Relaxed structures: amorphous Si0.7Hf0.3O1.71N0.19 on 4H-SiC

The learned potential PET-MAD made the insulator by melting and quenching. DFT then relaxed each cell, the stacks only partly.

A periodic stack with two interfaces, and hydrogen caps where the channel is cut (C120H24Hf11N8O72Si145), relaxed in r2SCAN:
380
Lattice="9.2284 5.328 0 -9.2284 5.328 0 0 0 45.6098" pbc="T T T"
Si 1.534 2.723 0.05
Si 4.581 2.675 0.041
Si -0.002 5.396 0.035
Si 4.501 8.007 0.014
Si -6.12 5.324 0.066
Si -3.072 5.383 0.082
Si 3.054 5.351 0.084
Si 1.489 8.001 0.082
C -3.127 1.812 0.529
C -0.052 1.848 0.532
C 7.699 4.509 0.467
C -7.681 4.462 0.636
C 4.641 4.472 0.57
C -3.09 7.16 0.628
C 3.051 1.78 0.663
C -4.598 4.446 0.67
C -1.532 4.498 0.657
C 1.512 4.476 0.667
C -0.035 7.14 0.715
C 3.025 7.116 0.695
Si 7.689 4.457 2.445
Si -0.016 1.789 2.475
Si 3.071 1.773 2.532
Si -7.691 4.442 2.518
Si -4.609 4.434 2.535
Si -1.532 4.446 2.525
Si 1.529 4.447 2.533
Si 4.632 4.448 2.482
Si -3.076 7.117 2.518
Si -0.007 7.107 2.55
Si 3.067 7.105 2.546
Si 6.142 7.104 2.465
C -1.538 0.888 3.142
C 1.538 0.888 3.142
C -6.152 3.552 3.142
C -3.076 3.552 3.142
C 0 3.552 3.142
C 3.076 3.552 3.142
C 6.152 3.552 3.142
C -4.614 6.216 3.142
C -1.538 6.216 3.142
C 1.538 6.216 3.142
C 4.614 6.216 3.142
C 0 8.88 3.142
Si -1.538 0.888 5.036
Si 1.538 0.888 5.036
Si -6.152 3.552 5.036
Si -3.076 3.552 5.036
Si 0 3.552 5.036
Si 3.076 3.552 5.036
Si 6.152 3.552 5.036
Si -4.614 6.216 5.036
Si -1.538 6.216 5.036
Si 1.538 6.216 5.036
Si 4.614 6.216 5.036
Si 0 8.88 5.036
C -3.076 1.776 5.666
C 0 1.776 5.666
C 3.076 1.776 5.666
C -7.69 4.44 5.666
C -4.614 4.44 5.666
C -1.538 4.44 5.666
C 1.538 4.44 5.666
C 4.614 4.44 5.666
C 7.69 4.44 5.666
C -3.076 7.104 5.666
C 0 7.104 5.666
C 3.076 7.104 5.666
Si -3.076 1.776 7.554
Si 0 1.776 7.554
Si 3.076 1.776 7.554
Si -7.69 4.44 7.554
Si -4.614 4.44 7.554
Si -1.538 4.44 7.554
Si 1.538 4.44 7.554
Si 4.614 4.44 7.554
Si 7.69 4.44 7.554
Si -3.076 7.104 7.554
Si 0 7.104 7.554
Si 3.076 7.104 7.554
C 0 0 8.178
C -4.614 2.664 8.178
C -1.538 2.664 8.178
C 1.538 2.664 8.178
C 4.614 2.664 8.178
C -6.152 5.328 8.178
C -3.076 5.328 8.178
C 0 5.328 8.178
C 3.076 5.328 8.178
C 6.152 5.328 8.178
C -1.538 7.992 8.178
C 1.538 7.992 8.178
Si 0 0 10.071
Si -4.614 2.664 10.071
Si -1.538 2.664 10.071
Si 1.538 2.664 10.071
Si 4.614 2.664 10.071
Si -6.152 5.328 10.071
Si -3.076 5.328 10.071
Si 0 5.328 10.071
Si 3.076 5.328 10.071
Si 6.152 5.328 10.071
Si -1.538 7.992 10.071
Si 1.538 7.992 10.071
C -3.076 1.776 10.702
C 0 1.776 10.702
C 3.076 1.776 10.702
C -7.69 4.44 10.702
C -4.614 4.44 10.702
C -1.538 4.44 10.702
C 1.538 4.44 10.702
C 4.614 4.44 10.702
C 7.69 4.44 10.702
C -3.076 7.104 10.702
C 0 7.104 10.702
C 3.076 7.104 10.702
H -3.076 1.776 11.772
H 0 1.776 11.772
H 3.076 1.776 11.772
H -7.69 4.44 11.772
H -4.614 4.44 11.772
H -1.538 4.44 11.772
H 1.538 4.44 11.772
H 4.614 4.44 11.772
H 7.69 4.44 11.772
H -3.076 7.104 11.772
H 0 7.104 11.772
H 3.076 7.104 11.772
H -3.076 1.776 15.632
H 0 1.776 15.632
H 3.076 1.776 15.632
H -7.69 4.44 15.632
H -4.614 4.44 15.632
H -1.538 4.44 15.632
H 1.538 4.44 15.632
H 4.614 4.44 15.632
H 7.69 4.44 15.632
H -3.076 7.104 15.632
H 0 7.104 15.632
H 3.076 7.104 15.632
C -3.076 1.776 16.702
C 0 1.776 16.702
C 3.076 1.776 16.702
C -7.69 4.44 16.702
C -4.614 4.44 16.702
C -1.538 4.44 16.702
C 1.538 4.44 16.702
C 4.614 4.44 16.702
C 7.69 4.44 16.702
C -3.076 7.104 16.702
C 0 7.104 16.702
C 3.076 7.104 16.702
Si 0 0 17.333
Si -4.614 2.664 17.333
Si -1.538 2.664 17.333
Si 1.538 2.664 17.333
Si 4.614 2.664 17.333
Si -6.152 5.328 17.333
Si -3.076 5.328 17.333
Si 0 5.328 17.333
Si 3.076 5.328 17.333
Si 6.152 5.328 17.333
Si -1.538 7.992 17.333
Si 1.538 7.992 17.333
C 0 0 19.227
C -4.614 2.664 19.227
C -1.538 2.664 19.227
C 1.538 2.664 19.227
C 4.614 2.664 19.227
C -6.152 5.328 19.227
C -3.076 5.328 19.227
C 0 5.328 19.227
C 3.076 5.328 19.227
C 6.152 5.328 19.227
C -1.538 7.992 19.227
C 1.538 7.992 19.227
Si -3.076 1.776 19.85
Si 0 1.776 19.85
Si 3.076 1.776 19.85
Si -7.69 4.44 19.85
Si -4.614 4.44 19.85
Si -1.538 4.44 19.85
Si 1.538 4.44 19.85
Si 4.614 4.44 19.85
Si 7.69 4.44 19.85
Si -3.076 7.104 19.85
Si 0 7.104 19.85
Si 3.076 7.104 19.85
C -3.076 1.776 21.738
C 0 1.776 21.738
C 3.076 1.776 21.738
C -7.69 4.44 21.738
C -4.614 4.44 21.738
C -1.538 4.44 21.738
C 1.538 4.44 21.738
C 4.614 4.44 21.738
C 7.69 4.44 21.738
C -3.076 7.104 21.738
C 0 7.104 21.738
C 3.076 7.104 21.738
Si -1.538 0.888 22.369
Si 1.538 0.888 22.369
Si -6.152 3.552 22.369
Si -3.076 3.552 22.369
Si 0 3.552 22.369
Si 3.076 3.552 22.369
Si 6.152 3.552 22.369
Si -4.614 6.216 22.369
Si -1.538 6.216 22.369
Si 1.538 6.216 22.369
Si 4.614 6.216 22.369
Si 0 8.88 22.369
C -1.538 0.888 24.262
C 1.538 0.888 24.262
C -6.152 3.552 24.262
C -3.076 3.552 24.262
C 0 3.552 24.262
C 3.076 3.552 24.262
C 6.152 3.552 24.262
C -4.614 6.216 24.262
C -1.538 6.216 24.262
C 1.538 6.216 24.262
C 4.614 6.216 24.262
C 0 8.88 24.262
Si 4.607 4.43 24.843
Si -3.068 1.776 24.891
Si 0.001 1.769 24.897
Si -7.686 4.442 24.899
Si -4.61 4.433 24.885
Si -1.521 4.43 24.926
Si 1.537 4.424 24.933
Si 7.694 4.442 24.85
Si -6.15 7.1 24.889
Si -3.077 7.096 24.864
Si 0.003 7.088 24.88
Si 3.07 7.096 24.907
C 4.605 4.397 26.685
C -3.067 7.065 26.742
C 0.006 7.06 26.75
C -1.533 9.752 26.707
C 0.013 1.735 26.797
C -7.669 4.431 26.814
C -4.584 4.397 26.755
C -6.128 7.066 26.77
C 3.066 7.064 26.846
C 6.174 7.076 26.794
C -1.48 4.396 26.869
C 1.55 4.374 26.868
Si 6.135 5.269 27.285
Si -4.596 7.955 27.311
Si -1.542 7.968 27.276
Si -1.495 2.601 27.443
Si -6.08 5.3 27.415
Si -3.041 5.286 27.386
Si 3.098 5.254 27.408
Si 1.51 7.973 27.376
Si 4.627 7.964 27.407
Si -0.015 10.625 27.389
Si 1.566 2.557 27.506
Si 0.062 5.32 27.547
O 5.941 5.086 28.895
O -1.476 8.116 28.897
O 4.698 2.76 29.001
O -3.011 5.327 28.988
O -5.913 5.358 29.043
O 4.663 7.949 29.026
O 1.215 8.088 29.028
O 1.544 2.212 29.085
O 3.316 5.069 29.058
O -1.421 2.397 29.161
O 0.265 5.485 29.174
N -0.143 10.5 29.197
Si 4.684 4.328 29.607
Si -0.196 8.805 29.628
Si -0.834 1.136 30.198
Hf -3.343 2.804 30.514
Hf -7.247 6.016 30.5
Hf -4.114 6.153 30.485
O 6.953 6.237 30.873
Hf 0.861 6.45 30.868
O -0.229 8.127 31.062
O 4.861 4.301 31.169
O -3.811 4.458 31.386
O -5.778 6.731 31.42
O 1.918 9.46 31.425
N 0.225 1.335 31.494
O -3.092 7.166 31.782
N 5.029 7.127 31.982
O 2.454 6.548 32.179
O -0.31 5.83 32.251
Hf 5.942 5.347 32.476
Si 3.741 7.106 32.995
Si 1.624 9.094 32.969
Si -0.052 0.779 33.102
O 7.785 5.259 33.167
Si -3.389 7.186 33.357
O 3.263 8.725 33.523
O -8.05 5.146 33.639
O 0.685 7.901 33.589
O 5.078 3.281 33.739
Si -0.442 6.679 33.652
O -4.274 5.87 33.895
O -1.911 7.274 34.003
O 0.016 1.926 34.235
N 4.54 6.164 34.315
Si -4.717 4.408 34.416
O -3.559 3.293 34.46
O -0.256 5.578 34.791
O 1.925 4.194 34.964
Hf 3.835 4.246 34.998
Si 5.606 7.236 35.394
O -2.111 1.404 35.479
Si -0.547 1.822 35.769
O -5.402 4.416 35.846
Si 0.591 4.656 35.795
O -0.236 3.346 36.31
O 4.196 3.495 36.673
O -0.049 0.651 36.755
O 2.368 7.933 36.931
O 1.009 5.665 36.983
N 5.041 7.397 36.956
Si -5.401 3.268 37.071
O -0.186 8.163 37.166
Si 1.066 7.2 37.561
O -3.971 6.764 37.89
Si 5.083 3.069 38.007
N 6.337 4.261 37.955
Hf -0.858 9.85 37.964
O -5.135 4.202 38.335
Hf 5.572 5.979 38.786
Si -4.681 5.652 38.904
O 3.647 6.058 38.9
O -1.653 1.181 39.058
N 1.213 7.056 39.255
O 4.261 3.382 39.351
O -6.042 6.288 39.461
O -1.269 3.74 39.642
O -0.345 9.091 39.73
O -1.321 6.51 39.807
O 1.754 4.445 39.881
O -3.512 5.232 39.94
Si 2.35 5.953 39.86
Si -1.002 2.216 40.173
Si -0.116 7.543 40.188
Hf 2.6 2.697 40.279
Si -1.946 5.096 40.278
O 0.557 1.774 40.476
O 5.666 5.62 40.986
O 2.851 6.446 41.328
O -1.835 2.03 41.573
O 0.095 7.364 41.792
O -1.714 4.911 41.874
O 8.247 4.982 41.875
O 3.427 3.724 41.983
O -6.815 4.039 41.999
O 2.563 1.493 42.067
Hf -8.273 5.424 42.055
Si 6.916 5.842 42.108
O -4.096 4.008 42.289
Hf 4.112 5.572 42.502
Si -5.559 3.98 43.013
Si -2.645 4.272 43.016
Si 3.061 2.608 43.137
Si 0 7.157 43.376
N 6.051 5.598 43.588
O -1.918 3.105 43.93
O -8.762 5.559 43.94
O 1.745 2.846 44.037
O -5.912 5.213 44.05
O 0.023 5.631 43.999
O -4.813 7.872 44.011
O -1.347 7.874 43.971
O 4.048 8.022 44.009
O -3.009 5.44 44.077
O 3.039 5.361 44.092
O 1.281 7.925 44.06
Si 6.149 5.408 45.34
Si 0.073 0.069 45.518
Si -1.633 2.784 45.538
Si -1.535 8.023 45.601

A periodic stack with two interfaces, and hydrogen caps where the channel is cut (C120H24Hf11N8O72Si145), relaxed in r2SCAN:
380
Lattice="9.2284 5.328 0 -9.2284 5.328 0 0 0 46.1243" pbc="T T T"
Si 1.497 2.678 0.043
Si -6.232 5.364 0.039
Si -1.513 8.048 0.012
Si -0.034 0.027 0.083
Si 4.568 2.678 0.129
Si 6.156 5.33 0.074
C -4.643 4.479 0.524
C 3.048 7.111 0.539
C -3.12 1.805 0.577
C -0.051 1.811 0.642
C -1.58 4.485 0.581
C 1.535 4.461 0.573
C -0.009 7.116 0.627
C -3.074 7.163 0.626
C 3.035 1.797 0.692
C 4.6 4.455 0.667
C 7.685 4.46 0.691
C 1.509 9.773 0.69
Si -3.086 1.785 2.489
Si -0.013 1.782 2.522
Si 3.066 1.778 2.547
Si -4.617 4.443 2.473
Si -1.55 4.448 2.489
Si 1.541 4.444 2.494
Si 4.609 4.444 2.533
Si 7.692 4.44 2.547
Si -3.068 7.112 2.52
Si 0 7.104 2.512
Si 3.071 7.103 2.473
Si 1.535 9.764 2.539
C -1.538 0.888 3.142
C 1.538 0.888 3.142
C -6.152 3.552 3.142
C -3.076 3.552 3.142
C 0 3.552 3.142
C 3.076 3.552 3.142
C 6.152 3.552 3.142
C -4.614 6.216 3.142
C -1.538 6.216 3.142
C 1.538 6.216 3.142
C 4.614 6.216 3.142
C 0 8.88 3.142
Si -1.538 0.888 5.036
Si 1.538 0.888 5.036
Si -6.152 3.552 5.036
Si -3.076 3.552 5.036
Si 0 3.552 5.036
Si 3.076 3.552 5.036
Si 6.152 3.552 5.036
Si -4.614 6.216 5.036
Si -1.538 6.216 5.036
Si 1.538 6.216 5.036
Si 4.614 6.216 5.036
Si 0 8.88 5.036
C -3.076 1.776 5.666
C 0 1.776 5.666
C 3.076 1.776 5.666
C -7.69 4.44 5.666
C -4.614 4.44 5.666
C -1.538 4.44 5.666
C 1.538 4.44 5.666
C 4.614 4.44 5.666
C 7.69 4.44 5.666
C -3.076 7.104 5.666
C 0 7.104 5.666
C 3.076 7.104 5.666
Si -3.076 1.776 7.554
Si 0 1.776 7.554
Si 3.076 1.776 7.554
Si -7.69 4.44 7.554
Si -4.614 4.44 7.554
Si -1.538 4.44 7.554
Si 1.538 4.44 7.554
Si 4.614 4.44 7.554
Si 7.69 4.44 7.554
Si -3.076 7.104 7.554
Si 0 7.104 7.554
Si 3.076 7.104 7.554
C 0 0 8.178
C -4.614 2.664 8.178
C -1.538 2.664 8.178
C 1.538 2.664 8.178
C 4.614 2.664 8.178
C -6.152 5.328 8.178
C -3.076 5.328 8.178
C 0 5.328 8.178
C 3.076 5.328 8.178
C 6.152 5.328 8.178
C -1.538 7.992 8.178
C 1.538 7.992 8.178
Si 0 0 10.071
Si -4.614 2.664 10.071
Si -1.538 2.664 10.071
Si 1.538 2.664 10.071
Si 4.614 2.664 10.071
Si -6.152 5.328 10.071
Si -3.076 5.328 10.071
Si 0 5.328 10.071
Si 3.076 5.328 10.071
Si 6.152 5.328 10.071
Si -1.538 7.992 10.071
Si 1.538 7.992 10.071
C -3.076 1.776 10.702
C 0 1.776 10.702
C 3.076 1.776 10.702
C -7.69 4.44 10.702
C -4.614 4.44 10.702
C -1.538 4.44 10.702
C 1.538 4.44 10.702
C 4.614 4.44 10.702
C 7.69 4.44 10.702
C -3.076 7.104 10.702
C 0 7.104 10.702
C 3.076 7.104 10.702
H -3.076 1.776 11.772
H 0 1.776 11.772
H 3.076 1.776 11.772
H -7.69 4.44 11.772
H -4.614 4.44 11.772
H -1.538 4.44 11.772
H 1.538 4.44 11.772
H 4.614 4.44 11.772
H 7.69 4.44 11.772
H -3.076 7.104 11.772
H 0 7.104 11.772
H 3.076 7.104 11.772
H -3.076 1.776 15.632
H 0 1.776 15.632
H 3.076 1.776 15.632
H -7.69 4.44 15.632
H -4.614 4.44 15.632
H -1.538 4.44 15.632
H 1.538 4.44 15.632
H 4.614 4.44 15.632
H 7.69 4.44 15.632
H -3.076 7.104 15.632
H 0 7.104 15.632
H 3.076 7.104 15.632
C -3.076 1.776 16.702
C 0 1.776 16.702
C 3.076 1.776 16.702
C -7.69 4.44 16.702
C -4.614 4.44 16.702
C -1.538 4.44 16.702
C 1.538 4.44 16.702
C 4.614 4.44 16.702
C 7.69 4.44 16.702
C -3.076 7.104 16.702
C 0 7.104 16.702
C 3.076 7.104 16.702
Si 0 0 17.333
Si -4.614 2.664 17.333
Si -1.538 2.664 17.333
Si 1.538 2.664 17.333
Si 4.614 2.664 17.333
Si -6.152 5.328 17.333
Si -3.076 5.328 17.333
Si 0 5.328 17.333
Si 3.076 5.328 17.333
Si 6.152 5.328 17.333
Si -1.538 7.992 17.333
Si 1.538 7.992 17.333
C 0 0 19.227
C -4.614 2.664 19.227
C -1.538 2.664 19.227
C 1.538 2.664 19.227
C 4.614 2.664 19.227
C -6.152 5.328 19.227
C -3.076 5.328 19.227
C 0 5.328 19.227
C 3.076 5.328 19.227
C 6.152 5.328 19.227
C -1.538 7.992 19.227
C 1.538 7.992 19.227
Si -3.076 1.776 19.85
Si 0 1.776 19.85
Si 3.076 1.776 19.85
Si -7.69 4.44 19.85
Si -4.614 4.44 19.85
Si -1.538 4.44 19.85
Si 1.538 4.44 19.85
Si 4.614 4.44 19.85
Si 7.69 4.44 19.85
Si -3.076 7.104 19.85
Si 0 7.104 19.85
Si 3.076 7.104 19.85
C -3.076 1.776 21.738
C 0 1.776 21.738
C 3.076 1.776 21.738
C -7.69 4.44 21.738
C -4.614 4.44 21.738
C -1.538 4.44 21.738
C 1.538 4.44 21.738
C 4.614 4.44 21.738
C 7.69 4.44 21.738
C -3.076 7.104 21.738
C 0 7.104 21.738
C 3.076 7.104 21.738
Si -1.538 0.888 22.369
Si 1.538 0.888 22.369
Si -6.152 3.552 22.369
Si -3.076 3.552 22.369
Si 0 3.552 22.369
Si 3.076 3.552 22.369
Si 6.152 3.552 22.369
Si -4.614 6.216 22.369
Si -1.538 6.216 22.369
Si 1.538 6.216 22.369
Si 4.614 6.216 22.369
Si 0 8.88 22.369
C -1.538 0.888 24.262
C 1.538 0.888 24.262
C -6.152 3.552 24.262
C -3.076 3.552 24.262
C 0 3.552 24.262
C 3.076 3.552 24.262
C 6.152 3.552 24.262
C -4.614 6.216 24.262
C -1.538 6.216 24.262
C 1.538 6.216 24.262
C 4.614 6.216 24.262
C 0 8.88 24.262
Si -3.068 1.775 24.937
Si -0.001 1.772 24.867
Si -7.679 4.435 24.867
Si -4.617 4.431 24.877
Si -1.533 4.427 24.898
Si 1.535 4.45 24.946
Si 4.614 4.429 24.888
Si 7.688 4.443 24.857
Si -6.148 7.091 24.887
Si -3.066 7.11 24.866
Si 0.005 7.092 24.878
Si 3.086 7.088 24.937
C 0.025 1.757 26.735
C -4.601 4.415 26.726
C 7.702 4.448 26.714
C -3.02 7.1 26.741
C 1.569 9.737 26.735
C -1.527 4.398 26.805
C 4.63 4.378 26.761
C -6.133 7.053 26.783
C 0.023 7.076 26.751
C 1.53 4.437 26.942
C 3.117 7.044 26.879
C 6.192 7.078 26.882
Si -9.201 5.315 27.284
Si -3.076 5.305 27.278
Si -1.476 8.021 27.33
Si 1.564 2.602 27.377
Si -6.122 5.262 27.402
Si 6.165 5.273 27.398
Si -4.584 7.909 27.371
Si 1.567 7.956 27.354
Si -1.47 2.628 27.465
Si 3.153 5.246 27.533
Si -0.077 5.359 27.515
Si -4.572 2.675 27.551
O -3.142 5.468 28.894
O 0.052 10.523 28.936
O 1.511 2.378 28.994
O 6.064 5.006 29.024
O 1.378 8.128 28.997
O -1.204 8.242 28.954
O -1.107 2.623 29.115
O -6.057 5.167 29.063
O -0.437 5.542 29.128
N -4.492 7.848 29.134
N -4.575 2.84 29.188
O 3.473 4.945 29.17
Si 0.109 9.01 29.541
Si 4.837 4.165 29.722
Si -3.759 6.512 29.939
Si 0.259 2.571 29.979
Si -5.41 3.956 30.021
Si -1.1 5.893 30.616
N -2.464 7.012 30.91
O 0.731 3.809 30.976
O -4.397 5.206 31.006
O 0.291 9.158 31.121
O -1.806 4.538 31.238
O 2.911 8.77 31.237
O 0.402 1.538 31.33
O 5.242 3.942 31.282
O 0.087 6.482 31.483
Si -3.208 4.449 32.033
Hf 1.639 7.502 32.046
Si -2.915 8.231 32.049
O -3.791 2.952 32.117
Si 1.095 2.839 32.233
O 7.219 6.419 32.243
Hf 8.69 5.181 32.436
O 2.617 2.443 32.474
O 2.526 5.88 32.787
O -1.752 9.018 32.788
Si 6.043 7.096 33.055
O -3.756 7.478 33.203
O 4.981 5.996 33.506
O 0.42 3.262 33.626
O -3.01 4.9 33.59
O 1.408 8.17 33.865
Hf 3.778 2.359 34.036
O -8.801 5.559 34.033
Si 3.512 5.667 34.024
O -2.697 2.457 34.43
O 3.579 4.203 34.721
Si -2.695 3.995 34.941
Si 0.4 3.581 35.227
O -6.011 6.243 35.158
O 3.067 6.644 35.311
Si 1.9 7.825 35.361
O -1.114 4.125 35.502
Hf -7.838 5.553 35.747
O 1.313 4.742 35.792
O 0.849 2.236 36.047
O 2.574 9.158 35.991
O 0.615 7.492 36.27
N -3.458 4.343 36.365
Hf 2.825 4.99 37.093
O 4.78 4.508 37.174
O -0.075 0.044 37.256
Hf -5.188 4.748 37.387
O -6.885 5.908 37.62
Hf -1.761 4.393 37.705
Si 0.513 7.089 37.872
O -0.623 5.954 37.992
O -0.683 2.842 38.15
Hf 1.068 2.011 38.213
O 2.227 3.526 38.212
O -4.309 6.369 38.21
N 2.09 6.553 38.301
O -5.373 3.248 38.617
Si 5.419 4.71 38.644
Si -0.607 9.938 38.569
O 7.038 4.867 38.703
O -0.071 8.413 38.655
O 4.585 6.017 39.176
O -2.758 4.158 39.348
Si 3.377 7.167 39.284
O 5.157 3.392 39.569
Si -4.378 7.142 39.602
O -9.092 5.365 39.896
O -5.922 7.041 40.25
O -3.408 6.311 40.62
Si -2.77 4.822 40.787
O 3.107 7.367 40.87
O -6.742 4.618 40.974
Si -8.348 4.929 41.302
Si -6.274 6.116 41.526
O -1.354 4.95 41.574
O -3.592 3.845 41.833
N 1.369 1.02 42.21
O 5.189 6.082 42.166
O 0.122 9.148 42.218
Hf 4.353 7.785 42.366
O -5.118 6.165 42.608
O -3.467 8.19 42.587
Hf 4.94 4.559 43.343
Hf -1.554 4.568 43.496
Si -3.975 6.935 43.474
Si 1.363 0.96 43.912
Si 0.021 9.018 43.859
N -3.051 5.734 44.3
O -1.64 2.832 44.44
O 3.333 5.157 44.423
O 4.428 8.024 44.362
O 1.409 2.467 44.528
N -9.169 5.305 44.465
O -0.051 5.335 44.468
O -1.272 8.238 44.49
O 1.318 8.188 44.456
O 6.236 5.176 44.589
O -6.536 5.533 44.558
O -4.73 7.922 44.601
Si 3.097 5.316 46.038
Si -3.114 5.433 46.046
Si 4.561 8.015 45.99
Si -1.589 2.696 46.078
Si -0.008 5.355 46.104
Si 1.507 8.024 46.111
